Relaxed surfaces of YAlC (Cmcm)

Miller indices refer to the conventional cell with roughly a = 3.6 Å, b = 17.0 Å, c = 3.8 Å. A slab's termination, or an adsorbate's site, needn't be the most stable one. Unless it was free, the lattice is the bulk crystal's, which may come from another functional.

A (150) slab (10 Al, 10 C and 10 Y atoms), relaxed in r2SCAN+D4 with the first 12 atoms held:
30
Lattice="3.7047 0 0 0 12.0343 0 0 0 26.6214" pbc="T T F"
Y 2.778 0.831 11.212
Al 0.926 3.459 11.461
C 2.778 8.576 11.802
C 0.926 11.539 12.429
Al 2.778 4.621 12.77
Y 0.926 7.249 13.02
Y 2.778 10.172 13.602
Al 0.926 0.766 13.851
C 2.778 5.882 14.192
C 0.926 8.846 14.819
Al 2.778 1.927 15.16
Y 0.926 4.555 15.409
Al 0.926 7.802 8.227
Al 2.778 9.703 8.2
Y 0.926 0.574 8.362
C 2.778 11.393 9.248
Y 2.778 4.311 9.306
C 0.926 6.284 9.548
C 0.926 2.508 9.785
Al 2.778 7.263 10.293
Y 0.926 9.897 10.728
Y 2.778 7.524 15.894
Al 0.926 10.158 16.328
C 2.778 2.879 16.836
C 2.778 11.137 17.073
Y 0.926 1.076 17.315
C 0.926 6.028 17.373
Y 2.778 4.813 18.259
Al 0.926 7.718 18.421
Al 2.778 9.619 18.395
